Relaxed structures from a DFT study of interstitial H near the interface of amorphous Al2O3 on amorphous In3GaZn2O8

They can include metastable forms and reference structures, such as a clean host or a free molecule. Learned potentials proposed many of the starting structures, and made any amorphous part.

A periodic cell (Al52Ga10HIn30O158Zn20, charge +1), relaxed in r2SCAN:
271
Lattice="11 0 0 0 11 0 0 0 26.1985" pbc="T T T"
O 0.305 10.024 0.247
O 7.519 9.483 0.275
In 8.256 3.516 0.384
O 5.502 7.189 0.626
In 2.571 3.74 0.662
Zn 6.943 0.262 0.818
Zn 3.651 0.359 0.824
O 1.393 7.564 0.945
O 9.202 5.191 1.01
Ga 5.736 5.266 1.056
In 9.341 9.09 1.142
O 5.981 3.197 1.155
In 3.484 7.437 1.187
O 3.86 5.221 1.432
In 0.101 5.947 1.43
Zn 0.065 2.361 1.618
O 9.195 2.233 1.689
O 3.261 9.638 1.745
O 3.289 2.025 1.914
Zn 1.347 9.83 1.969
O 1.035 3.942 2.268
O 5.826 0.116 2.411
O 9.485 7.458 2.413
O 0.87 0.772 2.602
O 8.851 10.527 2.6
O 6.527 5.655 2.747
Zn 8.46 5.711 2.737
In 5.353 2.124 2.802
O 3.957 7.253 3.219
Ga 2.35 1.548 3.497
Zn 8.891 2.719 3.522
Zn 4.16 5.187 3.455
Ga 10.311 0.049 3.592
O 0.621 6.498 3.578
O 0.269 9.411 3.611
In 4.285 9.456 3.605
O 7.181 1.962 3.938
O 9.458 4.5 4.014
Ga 10.229 7.697 4.124
O 4.736 3.517 4.196
O 6.172 8.926 4.191
In 7.267 10.709 4.165
O 3.562 0.373 4.28
In 0.667 4.42 4.323
Zn 2.333 7.109 4.358
O 10.067 1.521 4.61
In 6.44 6.897 4.596
O 2.675 5.273 4.835
O 1.788 2.584 4.902
O 8.564 7.132 5.01
O 2.957 8.727 5.239
Zn 1.188 9.486 5.385
O 8.909 10.179 5.538
In 6.325 2.883 5.632
O 6.869 5.003 5.679
O 10.878 8.076 5.886
O 6.355 0.486 5.985
Zn 4.318 0.516 6.063
In 8.979 4.979 6.076
In 3.136 3.915 6.251
O 0.136 4.856 6.3
O 5.15 6.923 6.266
In 9.187 1.056 6.487
Zn 1.191 1.594 6.54
O 4.524 2.39 6.612
O 8.138 2.954 6.746
In 8.913 8.416 6.852
O 1.156 10.663 6.861
Zn 0.405 6.565 7.097
In 3.906 8.259 7.148
Zn 5.876 5.483 7.324
O 10.623 2.047 7.5
O 4.305 10.306 7.612
O 9.384 6.422 7.656
O 2.138 2.825 7.758
O 1.805 7.763 7.871
O 7.179 8.73 7.966
In 6.446 10.754 8.006
O 4.18 4.725 8.082
Ga 0.948 9.473 8.224
O 8.382 0.541 8.378
In 4.016 2.538 8.713
O 10.19 9.134 8.772
O 5.965 1.708 8.908
In 7.792 2.773 8.854
O 6.84 4.823 8.912
In 0.388 3.02 9.123
O 4.391 8.034 9.248
Zn 8.652 5.594 9.258
O 9.449 3.847 9.714
Zn 2.292 7.506 9.826
O 1.829 9.647 9.842
In 6.581 8.161 9.912
In 3.97 10.11 9.88
O 3.273 1.074 10.01
In 4.832 5.204 10.062
In 9.269 0.07 10.186
O 6.098 10.206 10.177
Ga 10.169 8.043 10.332
O 10.869 1.325 10.364
O 1.851 3.741 10.395
O 8.514 7.197 10.406
O 0.539 6.894 10.606
Zn 1.509 0.429 10.668
O 4.646 3.247 10.72
Zn 5.967 1.629 10.921
O 7.961 1.665 10.87
O 3.215 6.312 11.061
O 6.027 6.495 11.157
O 9.863 9.507 11.508
Ga 3.012 2.748 11.57
In 1.437 5.309 11.848
In 9.226 2.952 11.863
O 3.736 9.537 12.006
Zn 7.879 6.382 12.142
O 2.106 1.292 12.32
In 4.496 7.481 12.301
O 10.841 4.011 12.419
O 7.952 4.528 12.601
O 5.304 1.234 12.679
O 6.255 8.58 12.665
O 2.906 4.081 12.845
Zn 5.518 10.351 12.792
O 10.006 1.387 13.277
Ga 9.919 8.96 13.291
O 8.703 7.559 13.492
Ga 0.823 1.439 13.585
In 2.455 9.478 13.642
O 0.623 8.384 13.724
O 0.91 5.665 14.021
O 3.396 7.544 14.003
Al 10.948 4.23 14.147
Ga 5.884 2.053 14.194
O 5.675 3.899 14.245
Al 7.519 4.213 14.283
Zn 3.84 4.486 14.367
O 7.697 2.41 14.454
In 7.132 8.511 14.571
O 1.304 10.957 14.572
O 0.918 2.881 14.719
O 6.34 10.456 14.664
O 9.394 9.918 14.81
Al 0.745 7.097 14.943
O 9.441 4.49 15.044
In 9.136 1.07 15.197
O 7.272 5.705 15.349
O 3.053 9.397 15.73
Al 3.627 7.643 15.845
O 5.234 1.576 15.919
O 4.034 5.774 15.893
O 10.201 7.259 15.855
O 5.606 7.688 15.931
Al 8.961 5.978 15.952
O 1.909 6.897 16.224
Al 6.134 0.068 16.278
O 2.993 3.529 16.269
Al 9.751 8.962 16.303
Al 1.8 10.537 16.263
Al 5.754 5.858 16.377
Al 1.211 2.647 16.47
O 8.066 8.464 16.62
O 10.377 2.061 16.679
Al 2.364 5.198 16.68
O 7.818 0.395 16.782
O 2.039 1.156 16.882
Al 4.526 2.877 16.94
O 0.266 9.735 16.935
O 0.634 4.313 17.035
O 5.718 4.189 17.213
Al 9.764 3.591 17.369
O 5.481 9.86 17.389
O 8.878 5.178 17.536
Al 6.516 8.282 17.475
O 8.024 2.899 17.803
O 3.836 7.761 17.861
O 6.6 6.418 17.956
Al 7.247 4.469 18.101
O 2.561 10.281 18.228
Al 7.901 1.246 18.323
Al 4.055 9.422 18.314
O 4.186 2.053 18.445
O 2.53 5.309 18.437
Al 2.528 1.16 18.705
Al 0.806 9.639 18.671
O 1.413 2.585 18.84
Al 2.674 6.972 18.93
Al 1.085 4.385 19.067
O 6.447 0.643 19.152
O 10.174 3.509 19.173
O 1.302 8.022 19.166
O 6.786 8.565 19.239
O 10.119 9.107 19.267
O 9.294 0.909 19.368
O 0.021 5.771 19.446
Al 10.857 1.872 19.541
O 0.739 0.215 19.579
Al 7.188 6.833 19.674
O 7.47 4.763 19.864
Al 9.41 5.054 19.941
Al 10.632 7.456 19.897
Al 5.048 1.589 19.956
O 8.895 6.828 20.031
O 4.5 9.403 20.118
Al 6.348 10.05 20.237
Al 9.447 10.373 20.25
O 3.326 0.921 20.402
O 3.388 6.801 20.536
O 1.813 4.345 20.913
O 5.895 6.425 20.852
O 5.875 2.88 20.962
O 7.929 10.216 21.047
Al 4.787 7.809 21.222
O 0.395 1.921 21.293
Al 6.116 4.677 21.302
O 5.549 0.405 21.377
Al 0.902 0.209 21.468
Al 3.766 10.521 21.464
O 9.807 4.654 21.628
O 0.113 7.451 21.62
O 2.042 9.857 21.569
Al 2.91 5.532 21.658
O 10.36 10.418 21.746
O 6.098 8.801 21.992
Al 1.344 3.115 22.081
O 4.33 4.611 22.24
Al 6.489 1.728 22.275
Al 1.653 8.173 22.367
Al 0.068 5.772 22.521
O 3.586 8.285 22.535
Al 7.497 9.586 22.63
O 8.139 2.329 22.694
O 7.133 4.882 22.835
O 1.848 6.341 22.83
O 2.721 2.405 23.02
Al 8.794 4.133 22.992
O 0.616 4.064 23.331
O 3.965 10.911 23.29
Al 10.361 9.974 23.423
O 0.979 0.419 23.455
Al 4.104 3.395 23.51
O 8.898 8.884 23.457
O 7.039 0.115 23.551
O 5.545 2.366 23.682
O 9.744 5.893 23.753
Al 2.623 0.842 23.881
O 0.666 8.791 23.873
Al 4.208 7.997 24.113
Al 8.5 1.479 24.242
Al 6.456 5.762 24.236
O 4.895 6.451 24.171
Al 5.418 10.876 24.325
Al 9.14 7.368 24.412
O 9.79 0.289 24.581
O 9.343 3.338 24.61
O 5.399 9.155 24.792
O 7.456 7.108 24.855
Al 0.082 3.766 24.957
Al 0.508 0.534 25.343
O 3.971 3.371 25.299
O 2.858 8.459 25.283
H 2.941 9.433 25.389
O 2.36 0.385 25.545
O 7.433 1.789 25.647
Al 5.665 2.607 25.595
O 6.531 4.592 25.563
Al 0.823 8.402 25.631
O 5.164 0.782 25.832
O 0.521 2.25 25.847
O 10.123 7.784 25.807
Al 6.497 8.232 25.846
O 0.991 4.887 25.965

A periodic cell (Al52Ga10HIn30O158Zn20, charge +1), relaxed in r2SCAN:
271
Lattice="11 0 0 0 11 0 0 0 26.1985" pbc="T T T"
O 0.32 10.038 0.191
In 8.241 3.549 0.303
O 7.592 9.558 0.268
In 2.591 3.698 0.711
O 5.545 7.237 0.679
Ga 5.744 5.322 1.036
Zn 4.195 0.222 1.128
Zn 7.543 0.449 1.085
O 5.992 3.228 1.11
O 9.265 5.102 1.077
In 3.46 7.457 1.113
O 1.308 7.688 1.131
In 9.402 9.02 1.091
O 3.867 5.223 1.422
In 0.116 5.96 1.437
O 9.08 2.112 1.609
Zn 0.002 2.286 1.59
O 3.304 9.64 1.795
Zn 1.356 9.772 1.937
O 3.358 1.982 1.957
O 5.927 0.254 2.274
O 1.009 3.827 2.273
O 9.431 7.439 2.417
O 0.851 0.722 2.586
O 8.838 10.517 2.552
Zn 8.453 5.67 2.744
In 5.411 2.241 2.803
O 6.519 5.633 2.764
O 3.856 7.213 3.194
Zn 4.139 5.197 3.441
Ga 2.353 1.477 3.475
Zn 8.883 2.68 3.475
Ga 10.303 0.007 3.591
O 0.54 6.415 3.598
O 0.239 9.372 3.617
In 4.172 9.308 3.714
O 7.184 1.945 3.971
O 9.428 4.437 4.021
Ga 10.191 7.667 4.124
O 6.132 8.908 4.134
O 4.753 3.557 4.243
In 7.219 10.684 4.177
O 3.522 0.269 4.304
In 0.638 4.326 4.322
Zn 2.24 7.034 4.345
O 10.047 1.497 4.581
In 6.448 6.871 4.593
O 2.632 5.211 4.811
O 1.8 2.509 4.898
O 8.544 7.113 5.02
O 2.876 8.612 5.297
Zn 1.141 9.458 5.395
O 8.892 10.159 5.508
In 6.324 2.862 5.671
O 6.874 4.98 5.701
O 10.851 8.038 5.894
O 6.335 0.451 5.989
Zn 4.299 0.475 6.068
In 8.976 4.941 6.087
In 3.144 3.873 6.224
O 0.12 4.814 6.298
O 5.155 6.917 6.255
In 9.189 1.032 6.477
Zn 1.211 1.554 6.552
O 4.515 2.345 6.617
O 8.138 2.922 6.763
In 8.906 8.388 6.862
O 1.148 10.626 6.874
Zn 0.392 6.525 7.101
In 3.88 8.201 7.18
Zn 5.875 5.475 7.328
O 10.63 2.014 7.49
O 4.297 10.257 7.611
O 9.377 6.391 7.663
O 2.136 2.815 7.755
O 1.781 7.72 7.9
O 7.175 8.708 7.968
In 6.437 10.731 8.013
O 4.179 4.71 8.069
Ga 0.938 9.439 8.239
O 8.377 0.517 8.371
In 4.007 2.528 8.717
O 10.178 9.112 8.779
O 5.959 1.692 8.91
In 7.788 2.755 8.868
O 6.833 4.808 8.922
In 0.385 3.003 9.117
Zn 8.646 5.576 9.27
O 4.392 7.997 9.261
O 9.449 3.829 9.718
Zn 2.265 7.49 9.856
In 6.579 8.143 9.921
O 1.823 9.622 9.854
In 3.965 10.085 9.88
O 3.272 1.048 9.998
In 4.819 5.202 10.06
In 9.267 0.061 10.184
O 6.093 10.188 10.173
Ga 10.154 8.032 10.348
O 10.872 1.306 10.355
O 1.838 3.734 10.4
O 8.503 7.181 10.413
O 0.518 6.88 10.633
Zn 1.514 0.42 10.671
O 4.633 3.24 10.716
Zn 5.958 1.617 10.921
O 7.958 1.657 10.872
O 3.204 6.301 11.074
O 6.018 6.482 11.17
O 9.85 9.502 11.512
Ga 3.005 2.755 11.58
In 9.217 2.946 11.88
In 1.425 5.3 11.863
O 3.735 9.533 12.007
Zn 7.872 6.383 12.159
O 2.104 1.296 12.32
In 4.492 7.474 12.312
O 10.834 4.003 12.44
O 7.953 4.529 12.612
O 5.303 1.234 12.682
O 6.25 8.579 12.672
Zn 5.51 10.35 12.804
O 2.904 4.083 12.857
O 10.007 1.387 13.282
Ga 9.917 8.966 13.299
O 8.7 7.566 13.499
Ga 0.826 1.45 13.593
In 2.453 9.484 13.644
O 0.622 8.389 13.722
O 0.905 5.669 14.03
O 3.391 7.551 14.009
Ga 5.886 2.059 14.194
O 5.673 3.904 14.248
Al 10.944 4.234 14.168
Al 7.515 4.221 14.295
Zn 3.838 4.491 14.382
O 7.7 2.417 14.453
In 7.132 8.523 14.578
O 1.302 10.963 14.571
O 0.916 2.886 14.733
O 6.343 10.471 14.669
O 9.395 9.928 14.815
Al 0.745 7.106 14.946
O 9.435 4.499 15.064
In 9.141 1.083 15.208
O 7.268 5.719 15.354
O 3.058 9.415 15.725
O 5.238 1.593 15.922
O 4.036 5.793 15.899
O 10.202 7.273 15.858
Al 3.629 7.663 15.852
O 5.607 7.709 15.936
Al 8.957 5.998 15.96
O 1.911 6.918 16.226
Al 6.137 0.086 16.285
O 2.996 3.55 16.274
Al 9.756 8.976 16.31
Al 1.806 10.551 16.264
Al 5.754 5.881 16.389
Al 1.212 2.665 16.492
O 8.07 8.476 16.624
O 10.375 2.082 16.692
Al 2.364 5.221 16.686
O 7.821 0.415 16.789
O 2.043 1.169 16.879
Al 4.531 2.897 16.941
O 0.27 9.752 16.938
O 0.635 4.342 17.03
O 5.72 4.212 17.222
Al 9.761 3.617 17.371
O 5.483 9.881 17.394
O 8.875 5.205 17.547
Al 6.519 8.307 17.484
O 8.023 2.925 17.814
O 3.839 7.787 17.865
O 6.597 6.446 17.966
Al 7.246 4.496 18.115
O 2.569 10.3 18.23
Al 7.904 1.27 18.331
Al 4.065 9.445 18.332
O 4.187 2.068 18.441
O 2.53 5.338 18.443
Al 2.528 1.178 18.705
Al 0.811 9.665 18.675
O 1.415 2.613 18.815
Al 2.677 7.002 18.935
Al 1.084 4.413 19.07
O 6.451 0.667 19.159
O 10.181 3.538 19.173
O 1.302 8.047 19.167
O 6.798 8.601 19.242
O 10.125 9.139 19.275
O 9.302 0.939 19.374
Al 10.866 1.901 19.54
O 0.023 5.802 19.456
O 0.753 0.246 19.576
Al 7.19 6.871 19.685
O 7.472 4.801 19.873
Al 9.411 5.083 19.947
Al 10.636 7.487 19.909
Al 5.051 1.621 19.952
O 8.899 6.859 20.042
O 4.505 9.437 20.134
Al 6.355 10.074 20.259
Al 9.459 10.407 20.258
O 3.325 0.957 20.408
O 3.385 6.85 20.546
O 5.868 2.932 20.943
O 1.82 4.366 20.901
O 5.901 6.474 20.869
O 7.945 10.245 21.061
O 0.42 1.952 21.288
Al 6.115 4.727 21.312
Al 4.779 7.84 21.277
O 5.557 0.456 21.385
Al 0.93 0.242 21.474
Al 3.773 10.559 21.467
O 9.816 4.663 21.627
Al 2.909 5.563 21.643
O 0.112 7.489 21.632
O 2.06 9.881 21.567
O 10.385 10.456 21.749
O 6.096 8.857 21.985
Al 1.359 3.149 22.083
O 4.339 4.667 22.218
Al 6.461 1.804 22.262
Al 1.676 8.196 22.381
Al 0.068 5.793 22.516
O 3.587 8.287 22.599
Al 7.505 9.597 22.632
O 8.128 2.339 22.695
O 7.147 4.918 22.842
O 1.84 6.349 22.815
O 2.762 2.487 23.024
Al 8.805 4.154 23.003
O 0.628 4.086 23.34
O 3.972 10.944 23.284
O 8.906 8.865 23.432
Al 10.35 9.928 23.395
O 1.04 0.505 23.465
Al 4.129 3.501 23.534
O 7.041 0.102 23.58
O 5.567 2.469 23.676
O 9.733 5.896 23.74
Al 2.684 0.937 23.87
O 0.701 8.843 23.864
Al 8.427 1.405 24.201
Al 6.489 5.825 24.244
O 4.907 6.44 24.182
Al 4.106 7.95 24.229
Al 5.412 10.823 24.344
Al 9.16 7.37 24.414
O 9.779 0.276 24.521
O 9.368 3.368 24.613
O 5.354 9.132 24.84
O 7.476 7.177 24.878
Al 0.107 3.774 24.966
Al 0.454 0.531 25.276
O 3.967 3.397 25.314
O 2.783 8.212 25.369
O 2.382 0.377 25.572
O 7.425 1.785 25.629
Al 5.633 2.547 25.59
O 6.599 4.696 25.593
Al 0.949 8.375 25.62
H 2.637 10.435 25.568
O 5.049 0.824 25.729
O 0.551 2.225 25.829
O 10.214 7.732 25.774
Al 6.522 8.304 25.893
O 1.017 4.878 26.003

A periodic cell (Al52Ga10HIn30O158Zn20, charge -1), relaxed in r2SCAN:
271
Lattice="11 0 0 0 11 0 0 0 26.1985" pbc="T T T"
O 5.382 6.888 0.084
O 7.608 9.399 0.179
O 0.333 10.16 0.21
In 8.299 3.514 0.265
In 2.525 3.791 0.598
Zn 3.471 0.432 0.788
Ga 5.673 5.199 0.942
O 9.248 5.212 0.92
O 6.003 3.238 1.121
In 3.581 7.624 1.095
H 5.35 8.988 1.145
In 9.407 9.213 1.114
Zn 6.212 10.446 1.058
O 1.388 7.804 1.154
O 3.833 5.214 1.432
In 0.104 6.126 1.393
Zn 0.032 2.537 1.578
O 9.178 2.31 1.696
O 3.16 9.822 1.827
O 3.289 2.095 1.95
Zn 1.267 9.758 1.984
O 1.025 4.075 2.251
O 9.449 7.537 2.407
O 0.81 0.902 2.549
O 6.51 5.787 2.601
Zn 8.444 5.763 2.606
O 5.654 0.156 2.731
O 8.809 10.531 2.659
In 5.366 2.223 2.775
O 3.965 7.327 3.144
Zn 4.084 5.22 3.385
Ga 10.301 0.192 3.493
Ga 2.298 1.59 3.485
Zn 8.851 2.799 3.504
O 0.569 6.593 3.615
In 4.251 9.546 3.618
O 0.209 9.524 3.658
O 7.163 2.023 3.955
O 9.415 4.587 3.974
Ga 10.175 7.796 4.13
O 4.721 3.587 4.207
In 7.251 10.74 4.232
In 0.631 4.508 4.287
Zn 2.319 7.175 4.252
O 6.13 8.96 4.261
O 3.289 0.335 4.423
In 6.399 6.923 4.53
O 10.013 1.573 4.622
O 2.656 5.348 4.815
O 1.74 2.665 4.884
O 8.525 7.196 5.029
O 2.945 8.712 5.256
Zn 1.21 9.565 5.365
In 6.301 2.911 5.643
O 6.84 5.035 5.643
O 8.797 10.219 5.661
O 10.84 8.171 5.914
O 6.28 0.546 6.007
In 8.944 5.062 6.027
Zn 4.247 0.549 6.078
In 3.127 3.947 6.185
O 0.091 4.904 6.28
O 5.187 6.979 6.286
In 9.165 1.109 6.491
Zn 1.177 1.639 6.508
O 4.488 2.428 6.614
O 8.125 3.008 6.757
In 8.859 8.448 6.871
O 1.19 10.705 6.882
Zn 0.384 6.624 7.043
In 3.894 8.277 7.146
Zn 5.876 5.515 7.308
O 10.629 2.008 7.543
O 4.283 10.329 7.64
O 2.112 2.896 7.732
O 9.356 6.468 7.657
O 1.783 7.789 7.888
In 6.418 10.794 8.008
O 4.175 4.764 8.074
O 7.173 8.789 8.064
Ga 0.933 9.502 8.215
O 8.346 0.597 8.387
In 3.981 2.592 8.705
O 10.177 9.198 8.816
O 5.937 1.751 8.904
In 7.779 2.802 8.86
O 6.835 4.849 8.906
In 0.387 3.056 9.113
Zn 8.643 5.624 9.245
O 4.37 8.068 9.276
O 9.449 3.877 9.71
Zn 2.292 7.522 9.825
O 1.798 9.688 9.853
In 3.93 10.146 9.877
O 3.235 1.124 10.014
In 4.844 5.221 10.045
In 6.57 8.224 9.997
In 9.281 0.073 10.147
O 6.046 10.278 10.227
Ga 10.172 8.066 10.348
O 10.834 1.384 10.411
O 1.862 3.747 10.392
O 8.518 7.216 10.422
O 0.543 6.917 10.626
Zn 1.472 0.463 10.686
O 4.648 3.269 10.72
Zn 5.965 1.629 10.91
O 7.961 1.664 10.876
O 3.215 6.314 11.056
O 6.034 6.491 11.168
O 9.865 9.529 11.527
Ga 3.022 2.742 11.569
In 9.274 2.917 11.844
In 1.452 5.309 11.846
O 3.728 9.535 12.013
Zn 7.906 6.349 12.131
O 2.107 1.293 12.34
In 4.497 7.479 12.294
O 10.881 3.976 12.413
O 7.972 4.497 12.576
O 6.27 8.594 12.617
O 5.292 1.248 12.678
Zn 5.526 10.364 12.753
O 2.916 4.072 12.856
O 10.037 1.397 13.327
Ga 9.932 8.958 13.298
O 8.707 7.556 13.48
Ga 0.857 1.429 13.64
O 0.635 8.368 13.725
In 2.469 9.458 13.658
O 0.913 5.657 13.995
O 3.423 7.51 14.006
Al 10.98 4.203 14.139
Ga 5.884 2.051 14.198
O 5.689 3.896 14.232
Al 7.546 4.19 14.262
Zn 3.851 4.485 14.377
O 7.699 2.39 14.462
In 7.132 8.496 14.551
O 6.353 10.443 14.636
O 1.325 10.932 14.601
O 0.957 2.881 14.763
O 9.421 9.908 14.821
Al 0.762 7.074 14.938
O 9.455 4.479 14.986
In 9.149 1.068 15.226
O 7.289 5.671 15.337
O 3.075 9.363 15.72
O 10.216 7.224 15.842
O 5.239 1.553 15.919
O 4.057 5.744 15.917
Al 8.981 5.937 15.93
Al 3.65 7.613 15.86
O 5.633 7.645 15.915
O 1.932 6.869 16.207
Al 6.148 0.043 16.26
O 3.01 3.517 16.33
Al 9.771 8.928 16.299
Al 1.829 10.496 16.3
Al 5.784 5.813 16.383
Al 1.247 2.638 16.531
O 8.083 8.431 16.595
O 10.408 2.051 16.704
Al 2.391 5.198 16.734
O 7.827 0.365 16.779
O 2.056 1.124 16.893
Al 4.533 2.827 16.98
O 0.287 9.671 16.953
O 0.658 4.316 17.077
O 5.739 4.139 17.225
O 5.503 9.82 17.338
Al 9.784 3.557 17.42
O 8.892 5.128 17.5
Al 6.535 8.256 17.46
O 8.05 2.84 17.799
O 3.883 7.734 17.87
O 6.632 6.368 17.954
Al 7.282 4.412 18.101
O 2.572 10.219 18.188
Al 7.892 1.191 18.345
Al 4.102 9.409 18.325
O 4.185 1.971 18.465
O 2.567 5.326 18.489
Al 2.512 1.096 18.742
Al 0.855 9.573 18.696
O 1.421 2.569 18.81
Al 1.123 4.372 19.094
Al 2.817 6.965 19.055
O 6.455 0.58 19.172
O 10.171 3.473 19.214
O 1.377 7.96 19.221
O 6.843 8.536 19.202
O 10.176 9.058 19.304
O 9.316 0.847 19.35
O 0.787 0.206 19.533
Al 10.864 1.835 19.52
O 0.027 5.721 19.492
Al 7.21 6.831 19.663
O 7.542 4.634 19.859
Al 10.674 7.409 19.936
Al 5.027 1.456 19.977
Al 9.423 5.013 20.014
O 8.912 6.784 20.043
O 4.524 9.481 20.045
Al 6.322 9.922 20.295
Al 9.444 10.322 20.263
O 3.299 0.851 20.446
O 3.539 6.729 20.654
O 6.002 6.29 20.843
O 5.882 2.78 20.939
O 1.84 4.292 20.893
O 7.938 10.181 21.066
O 0.387 1.908 21.266
Al 6.176 4.553 21.254
Al 0.921 0.198 21.439
O 5.545 0.31 21.415
O 1.986 9.801 21.509
Al 3.748 10.339 21.495
O 0.142 7.412 21.65
O 9.786 4.67 21.729
Al 2.945 5.436 21.675
Al 4.952 7.45 21.723
O 10.373 10.418 21.735
O 6.197 8.72 21.912
Al 1.347 3.081 22.078
Al 6.454 1.624 22.246
O 4.351 4.491 22.242
Al 1.686 8.172 22.394
O 8.131 2.16 22.649
Al 0.154 5.779 22.574
O 3.611 8.443 22.56
Al 7.561 9.503 22.653
O 7.159 4.76 22.784
O 1.952 6.349 22.806
Al 8.719 3.877 22.897
O 2.714 2.348 22.967
O 0.726 4.101 23.312
O 3.928 10.885 23.332
O 0.951 0.402 23.423
Al 10.463 10.015 23.438
Al 4.106 3.277 23.496
O 5.122 6.68 23.477
O 8.999 8.877 23.481
O 7.047 0.013 23.584
O 5.5 2.192 23.662
Al 2.584 0.822 23.864
O 0.744 8.814 23.876
O 10.14 5.986 23.996
Al 6.5 5.768 24.13
Al 8.347 1.25 24.214
Al 4.145 8.006 24.189
Al 5.386 10.858 24.351
O 9.325 3.528 24.523
Al 9.283 7.392 24.497
O 9.787 0.315 24.572
O 5.447 9.115 24.722
O 7.554 7.063 24.79
Al 10.985 4.137 24.899
O 3.986 3.343 25.275
O 2.839 8.127 25.334
Al 0.443 0.736 25.368
O 6.446 4.547 25.412
O 2.267 0.736 25.55
O 7.404 1.905 25.504
Al 5.705 2.574 25.579
Al 1.017 8.472 25.644
O 0.381 2.491 25.81
Al 6.508 8.166 25.811
O 5.167 0.707 25.918
O 10.256 7.856 25.889
O 1.056 5.082 25.959
